Relaxed structures from a DFT study of RuCp2 adsorbed on Ru(0001), with a quarter layer of O in hcp hollows (2×2)

They can include metastable forms and reference structures, such as a clean host or a free molecule. Learned potentials proposed many of the starting structures, and made any amorphous part.

A slab (C10H10O4Ru65), relaxed in r2SCAN+rVV10 with the first 32 atoms held:
89
Lattice="10.788 0 0 -5.394 9.3427 0 0 0 28" pbc="T T F"
Ru 0 1.557 5
Ru 2.697 1.557 5
Ru 5.394 1.557 5
Ru 8.091 1.557 5
Ru -1.349 3.893 5
Ru 1.349 3.893 5
Ru 4.045 3.893 5
Ru 6.743 3.893 5
Ru -2.697 6.229 5
Ru 0 6.229 5
Ru 2.697 6.229 5
Ru 5.394 6.229 5
Ru -4.045 8.564 5
Ru -1.349 8.564 5
Ru 1.349 8.564 5
Ru 4.045 8.564 5
Ru 1.349 0.779 7.126
Ru 4.045 0.779 7.126
Ru 6.743 0.779 7.126
Ru 9.44 0.779 7.126
Ru 0 3.114 7.126
Ru 2.697 3.114 7.126
Ru 5.394 3.114 7.126
Ru 8.091 3.114 7.126
Ru -1.349 5.45 7.126
Ru 1.349 5.45 7.126
Ru 4.045 5.45 7.126
Ru 6.743 5.45 7.126
Ru -2.697 7.786 7.126
Ru 0 7.786 7.126
Ru 2.697 7.786 7.126
Ru 5.394 7.786 7.126
Ru 0.007 1.552 9.213
Ru 5.401 1.552 9.217
Ru -2.689 6.225 9.215
Ru 2.704 6.225 9.214
Ru 2.702 1.528 9.275
Ru 8.096 1.528 9.275
Ru -1.321 3.903 9.272
Ru 1.324 3.907 9.268
Ru 4.074 3.904 9.27
Ru 6.718 3.908 9.267
Ru 0.005 6.199 9.27
Ru 5.399 6.199 9.269
Ru -4.02 8.576 9.27
Ru -1.369 8.58 9.269
Ru 1.372 8.576 9.271
Ru 4.023 8.58 9.267
Ru 2.696 3.117 11.266
Ru 8.092 3.116 11.266
Ru 0 7.794 11.318
Ru 5.394 7.785 11.265
Ru -2.71 7.868 11.348
Ru 2.712 7.868 11.346
Ru 1.432 0.729 11.364
Ru 3.962 0.745 11.361
Ru 6.836 0.74 11.362
Ru 9.365 0.734 11.363
Ru 0 3.197 11.362
Ru 5.394 3.206 11.36
Ru -1.274 5.385 11.357
Ru 1.282 5.389 11.355
Ru 4.131 5.401 11.363
Ru 6.665 5.406 11.362
O 0.007 1.553 12.503
O 5.401 1.562 12.486
O -2.691 6.218 12.499
O 2.704 6.219 12.499
H 0.009 6.959 13.076
C 0.006 7.926 13.677
H 2.2 8.157 14.145
H -2.184 8.125 14.172
C -1.157 8.316 14.443
C 1.173 8.333 14.428
H -0.149 4.245 14.472
C -0.053 4.752 15.423
Ru 0.029 6.929 15.607
C -0.703 9.006 15.6
C 0.725 9.016 15.59
H 2.163 4.944 15.659
H -2.181 5.064 16.035
C 1.174 5.128 16.05
C -1.131 5.192 16.248
H 6.753 0.123 16.339
H 4.06 0.102 16.357
C 0.854 5.799 17.27
C -0.571 5.84 17.392
H 1.562 6.203 17.977
H -1.125 6.279 18.207

A slab (C10H10O4Ru65), relaxed in r2SCAN+rVV10 with the first 32 atoms held:
89
Lattice="10.788 0 0 -5.394 9.3427 0 0 0 28" pbc="T T F"
Ru 0 1.557 5
Ru 2.697 1.557 5
Ru 5.394 1.557 5
Ru 8.091 1.557 5
Ru -1.349 3.893 5
Ru 1.349 3.893 5
Ru 4.045 3.893 5
Ru 6.743 3.893 5
Ru -2.697 6.229 5
Ru 0 6.229 5
Ru 2.697 6.229 5
Ru 5.394 6.229 5
Ru -4.045 8.564 5
Ru -1.349 8.564 5
Ru 1.349 8.564 5
Ru 4.045 8.564 5
Ru 1.349 0.779 7.126
Ru 4.045 0.779 7.126
Ru 6.743 0.779 7.126
Ru 9.44 0.779 7.126
Ru 0 3.114 7.126
Ru 2.697 3.114 7.126
Ru 5.394 3.114 7.126
Ru 8.091 3.114 7.126
Ru -1.349 5.45 7.126
Ru 1.349 5.45 7.126
Ru 4.045 5.45 7.126
Ru 6.743 5.45 7.126
Ru -2.697 7.786 7.126
Ru 0 7.786 7.126
Ru 2.697 7.786 7.126
Ru 5.394 7.786 7.126
Ru 0.007 1.552 9.218
Ru 5.401 1.552 9.213
Ru -2.69 6.225 9.214
Ru 2.704 6.225 9.215
Ru 2.701 1.529 9.275
Ru 8.096 1.529 9.274
Ru -1.32 3.904 9.27
Ru 1.324 3.908 9.267
Ru 4.073 3.903 9.272
Ru 6.717 3.907 9.268
Ru 0.005 6.199 9.269
Ru 5.399 6.199 9.27
Ru -4.022 8.576 9.272
Ru -1.371 8.58 9.267
Ru 1.374 8.577 9.27
Ru 4.025 8.58 9.268
Ru 2.698 3.116 11.266
Ru 8.089 3.117 11.266
Ru -0.001 7.785 11.265
Ru 5.393 7.793 11.317
Ru -2.682 7.868 11.347
Ru 2.683 7.868 11.347
Ru 1.442 0.74 11.363
Ru 3.971 0.734 11.364
Ru 6.826 0.729 11.363
Ru 9.356 0.746 11.36
Ru 0 3.206 11.36
Ru 5.394 3.197 11.363
Ru -1.263 5.402 11.363
Ru 1.271 5.406 11.362
Ru 4.12 5.385 11.357
Ru 6.676 5.39 11.355
O 0.007 1.563 12.486
O 5.401 1.553 12.503
O -2.691 6.22 12.5
O 2.703 6.219 12.5
H 5.391 6.964 13.084
C 5.39 7.932 13.68
H 3.196 8.166 14.146
H -3.208 8.144 14.17
C -4.236 8.337 14.438
C 4.222 8.349 14.425
H 5.415 4.264 14.525
C 5.387 4.787 15.472
Ru 5.372 6.967 15.626
C -4.69 9.045 15.584
C 4.67 9.052 15.576
H 3.193 5.037 15.834
H 7.554 5.055 15.954
C 4.208 5.202 16.163
C 6.522 5.212 16.226
H 1.334 0.156 16.333
H 9.429 0.169 16.317
C 4.614 5.884 17.352
C 6.045 5.89 17.391
H 3.958 6.315 18.092
H 6.656 6.327 18.165

A slab (C10H10O4Ru65), relaxed in r2SCAN+rVV10 with the first 32 atoms held:
89
Lattice="10.788 0 0 -5.394 9.3427 0 0 0 28" pbc="T T F"
Ru 0 1.557 5
Ru 2.697 1.557 5
Ru 5.394 1.557 5
Ru 8.091 1.557 5
Ru -1.349 3.893 5
Ru 1.349 3.893 5
Ru 4.045 3.893 5
Ru 6.743 3.893 5
Ru -2.697 6.229 5
Ru 0 6.229 5
Ru 2.697 6.229 5
Ru 5.394 6.229 5
Ru -4.045 8.564 5
Ru -1.349 8.564 5
Ru 1.349 8.564 5
Ru 4.045 8.564 5
Ru 1.349 0.779 7.126
Ru 4.045 0.779 7.126
Ru 6.743 0.779 7.126
Ru 9.44 0.779 7.126
Ru 0 3.114 7.126
Ru 2.697 3.114 7.126
Ru 5.394 3.114 7.126
Ru 8.091 3.114 7.126
Ru -1.349 5.45 7.126
Ru 1.349 5.45 7.126
Ru 4.045 5.45 7.126
Ru 6.743 5.45 7.126
Ru -2.697 7.786 7.126
Ru 0 7.786 7.126
Ru 2.697 7.786 7.126
Ru 5.394 7.786 7.126
Ru 0.008 1.554 9.215
Ru 5.4 1.553 9.214
Ru -2.691 6.224 9.213
Ru 2.704 6.224 9.218
Ru 2.702 1.528 9.271
Ru 8.096 1.527 9.27
Ru -1.323 3.905 9.27
Ru 1.328 3.908 9.268
Ru 4.069 3.905 9.272
Ru 6.72 3.909 9.267
Ru 0.005 6.2 9.274
Ru 5.398 6.199 9.275
Ru -4.018 8.574 9.271
Ru -1.374 8.578 9.268
Ru 1.377 8.576 9.27
Ru 4.021 8.579 9.267
Ru 2.697 3.122 11.318
Ru 8.091 3.113 11.265
Ru -0.014 3.196 11.346
Ru 5.408 3.197 11.348
Ru -0.002 7.788 11.266
Ru 5.395 7.787 11.266
Ru 1.423 0.713 11.357
Ru 3.979 0.718 11.355
Ru 6.827 0.73 11.363
Ru 9.362 0.735 11.363
Ru -1.265 5.4 11.363
Ru 1.265 5.417 11.36
Ru 4.138 5.411 11.363
Ru 6.668 5.405 11.364
Ru -2.697 7.868 11.363
Ru 2.697 7.877 11.36
O 0.006 1.547 12.5
O 5.399 1.548 12.5
O -2.69 6.224 12.502
O 2.704 6.234 12.486
H 2.674 2.288 13.08
C 2.686 3.254 13.68
H 0.491 3.534 14.121
H 4.873 3.414 14.198
C 1.518 3.691 14.414
C 3.847 3.628 14.456
H -2.577 8.921 14.514
C 2.689 0.095 15.456
H 0.467 0.307 15.604
Ru 2.617 2.274 15.617
C 3.394 4.335 15.602
C 1.967 4.375 15.576
C 1.441 0.487 16.031
H 4.793 0.394 16.15
C 3.737 0.533 16.32
H 1.334 4.842 16.314
H 4.025 4.767 16.364
C 1.719 1.166 17.257
C 3.138 1.197 17.434
H 0.987 1.582 17.932
H 3.664 1.639 18.267

A slab (C10H10O4Ru65), relaxed in r2SCAN+rVV10 with the first 32 atoms held:
89
Lattice="10.788 0 0 -5.394 9.3427 0 0 0 28" pbc="T T F"
Ru 0 1.557 5
Ru 2.697 1.557 5
Ru 5.394 1.557 5
Ru 8.091 1.557 5
Ru -1.349 3.893 5
Ru 1.349 3.893 5
Ru 4.045 3.893 5
Ru 6.743 3.893 5
Ru -2.697 6.229 5
Ru 0 6.229 5
Ru 2.697 6.229 5
Ru 5.394 6.229 5
Ru -4.045 8.564 5
Ru -1.349 8.564 5
Ru 1.349 8.564 5
Ru 4.045 8.564 5
Ru 1.349 0.779 7.126
Ru 4.045 0.779 7.126
Ru 6.743 0.779 7.126
Ru 9.44 0.779 7.126
Ru 0 3.114 7.126
Ru 2.697 3.114 7.126
Ru 5.394 3.114 7.126
Ru 8.091 3.114 7.126
Ru -1.349 5.45 7.126
Ru 1.349 5.45 7.126
Ru 4.045 5.45 7.126
Ru 6.743 5.45 7.126
Ru -2.697 7.786 7.126
Ru 0 7.786 7.126
Ru 2.697 7.786 7.126
Ru 5.394 7.786 7.126
Ru 0.008 1.554 9.218
Ru 5.401 1.553 9.214
Ru -2.69 6.226 9.213
Ru 2.704 6.224 9.215
Ru 2.699 1.531 9.272
Ru 8.095 1.527 9.27
Ru -1.321 3.903 9.274
Ru 1.325 3.903 9.268
Ru 4.073 3.904 9.27
Ru 6.718 3.908 9.268
Ru 0.002 6.2 9.27
Ru 5.399 6.199 9.271
Ru -4.018 8.575 9.275
Ru -1.373 8.576 9.267
Ru 1.377 8.575 9.27
Ru 4.021 8.579 9.267
Ru 3.981 0.725 11.347
Ru 2.69 3.111 11.318
Ru 8.088 3.115 11.266
Ru 1.271 5.421 11.347
Ru 0.001 7.787 11.265
Ru 5.393 7.784 11.266
Ru 1.429 0.717 11.363
Ru 6.827 0.729 11.363
Ru 9.36 0.733 11.36
Ru -0.013 3.203 11.36
Ru 5.413 3.202 11.355
Ru -1.263 5.402 11.363
Ru 4.139 5.418 11.357
Ru 6.671 5.409 11.362
Ru -2.695 7.873 11.364
Ru 2.696 7.875 11.362
O -0.001 1.548 12.486
O 5.405 1.557 12.499
O -2.689 6.224 12.503
O 2.709 6.229 12.5
H 3.411 3.529 13.078
C 2.573 3.045 13.678
H 1.268 4.825 14.136
H 3.5 1.053 14.181
C 2.817 1.845 14.447
C 1.631 3.85 14.423
H 5.852 4.717 14.487
C 5.35 4.57 15.434
C 1.988 1.893 15.6
C 1.261 3.121 15.585
Ru 3.414 3.571 15.61
H 4.085 6.407 15.611
C 4.407 5.465 16.027
H 6.121 2.58 16.102
H 0.55 3.445 16.33
C 5.488 3.435 16.286
H 1.922 1.128 16.359
C 3.964 4.882 17.254
C 4.63 3.626 17.413
H 3.253 5.314 17.941
H 4.51 2.945 18.242

A slab (C10H10O4Ru65), relaxed in rev-vdW-DF2 with the first 32 atoms held:
89
Lattice="10.8452 0 0 -5.4226 9.3922 0 0 0 28.1484" pbc="T T F"
Ru 0 1.565 5.027
Ru 2.711 1.565 5.027
Ru 5.423 1.565 5.027
Ru 8.134 1.565 5.027
Ru -1.356 3.914 5.027
Ru 1.356 3.914 5.027
Ru 4.066 3.914 5.027
Ru 6.779 3.914 5.027
Ru -2.711 6.262 5.027
Ru 0 6.262 5.027
Ru 2.711 6.262 5.027
Ru 5.423 6.262 5.027
Ru -4.066 8.609 5.027
Ru -1.356 8.609 5.027
Ru 1.356 8.609 5.027
Ru 4.066 8.609 5.027
Ru 1.356 0.783 7.164
Ru 4.066 0.783 7.164
Ru 6.779 0.783 7.164
Ru 9.49 0.783 7.164
Ru 0 3.131 7.164
Ru 2.711 3.131 7.164
Ru 5.423 3.131 7.164
Ru 8.134 3.131 7.164
Ru -1.356 5.479 7.164
Ru 1.356 5.479 7.164
Ru 4.066 5.479 7.164
Ru 6.779 5.479 7.164
Ru -2.711 7.827 7.164
Ru 0 7.827 7.164
Ru 2.711 7.827 7.164
Ru 5.423 7.827 7.164
Ru 2.714 1.538 9.322
Ru 8.138 1.539 9.32
Ru 0.006 1.56 9.268
Ru 5.428 1.561 9.264
Ru -1.33 3.924 9.316
Ru 1.333 3.927 9.314
Ru 4.092 3.923 9.318
Ru 6.755 3.927 9.315
Ru 0.004 6.234 9.316
Ru 5.427 6.236 9.318
Ru -2.705 6.258 9.265
Ru 2.718 6.258 9.264
Ru -4.046 8.621 9.321
Ru -1.378 8.624 9.315
Ru 1.379 8.622 9.316
Ru 4.048 8.623 9.316
Ru 2.712 3.132 11.329
Ru 8.132 3.133 11.328
Ru -0.001 7.826 11.327
Ru 1.447 0.745 11.423
Ru 3.994 0.74 11.423
Ru 6.86 0.734 11.422
Ru 9.408 0.753 11.418
Ru 0 3.22 11.42
Ru 5.422 3.212 11.422
Ru -1.271 5.43 11.422
Ru 1.28 5.437 11.422
Ru 4.138 5.415 11.415
Ru 6.713 5.42 11.414
Ru 5.421 7.835 11.385
Ru -2.698 7.908 11.407
Ru 2.695 7.905 11.404
O 0.008 1.57 12.553
O 5.43 1.561 12.569
O -2.704 6.25 12.564
O 2.716 6.253 12.568
H 5.318 6.985 13.165
C 5.4 7.956 13.764
H 3.223 8.444 14.168
H -3.25 7.919 14.315
C 4.263 8.502 14.482
H 5.082 4.282 14.616
C -4.262 8.229 14.559
C 5.029 4.818 15.563
H 2.836 5.284 15.741
Ru 5.211 6.998 15.713
C -4.667 8.984 15.7
C 4.756 9.154 15.651
H 7.176 4.873 16.226
C 3.839 5.354 16.156
H 9.575 0.297 16.38
C 6.138 5.138 16.41
H -4.006 9.367 16.473
C 4.213 6.005 17.378
C 5.635 5.873 17.534
H 3.539 6.506 18.068
H 6.225 6.256 18.362

A slab (C10H10O4Ru65), relaxed in vdW-DF2 with the first 32 atoms held:
89
Lattice="11.1785 0 0 -5.5893 9.6809 0 0 0 29.0136" pbc="T T F"
Ru 0 1.613 5.181
Ru 2.795 1.613 5.181
Ru 5.589 1.613 5.181
Ru 8.384 1.613 5.181
Ru -1.398 4.034 5.181
Ru 1.398 4.034 5.181
Ru 4.191 4.034 5.181
Ru 6.987 4.034 5.181
Ru -2.795 6.455 5.181
Ru 0 6.455 5.181
Ru 2.795 6.455 5.181
Ru 5.589 6.455 5.181
Ru -4.191 8.874 5.181
Ru -1.398 8.874 5.181
Ru 1.398 8.874 5.181
Ru 4.191 8.874 5.181
Ru 1.398 0.807 7.384
Ru 4.191 0.807 7.384
Ru 6.987 0.807 7.384
Ru 9.782 0.807 7.384
Ru 0 3.227 7.384
Ru 2.795 3.227 7.384
Ru 5.589 3.227 7.384
Ru 8.384 3.227 7.384
Ru -1.398 5.647 7.384
Ru 1.398 5.647 7.384
Ru 4.191 5.647 7.384
Ru 6.987 5.647 7.384
Ru -2.795 8.068 7.384
Ru 0 8.068 7.384
Ru 2.795 8.068 7.384
Ru 5.589 8.068 7.384
Ru 0.006 1.61 9.544
Ru 5.595 1.61 9.541
Ru -2.789 6.451 9.542
Ru 2.8 6.451 9.543
Ru 2.799 1.58 9.609
Ru 8.388 1.579 9.609
Ru -1.367 4.048 9.607
Ru 4.223 4.047 9.608
Ru 1.368 4.052 9.603
Ru 6.957 4.05 9.604
Ru 0.004 6.42 9.607
Ru 5.593 6.424 9.613
Ru -4.165 8.886 9.614
Ru -1.427 8.892 9.604
Ru 1.428 8.889 9.608
Ru 4.166 8.89 9.61
Ru 2.793 3.228 11.667
Ru 8.383 3.228 11.667
Ru -0.001 8.068 11.667
Ru 5.588 8.067 11.694
Ru 1.499 0.757 11.776
Ru 4.105 0.757 11.779
Ru 7.083 0.751 11.78
Ru 9.688 0.763 11.775
Ru -0.002 3.335 11.775
Ru 5.589 3.327 11.779
Ru -1.301 5.593 11.781
Ru 1.307 5.598 11.778
Ru 4.285 5.583 11.774
Ru 6.902 5.588 11.77
Ru -2.788 8.169 11.771
Ru 2.786 8.169 11.771
O 0.007 1.619 12.893
O 5.596 1.609 12.91
O 2.803 6.447 12.907
O -2.794 6.452 12.908
H 5.949 6.809 14.515
C 5.751 7.815 14.847
H 3.507 7.884 14.97
C 4.452 8.377 15.131
H -3.367 8.677 15.107
C -4.434 8.797 15.204
C 10.238 0.025 15.633
C 0.47 0.284 15.679
H 9.459 0.721 15.903
H 0.933 1.208 15.983
Ru 5.599 8.245 17.063
H 6.12 5.473 18.046
C 5.905 6.463 18.414
H 3.662 6.495 18.514
C 4.599 7.006 18.66
H -3.233 7.359 18.685
C -4.303 7.466 18.751
C 4.762 8.346 19.148
C 6.169 8.631 19.204
H 3.968 9.017 19.436
H -4.563 9.552 19.543
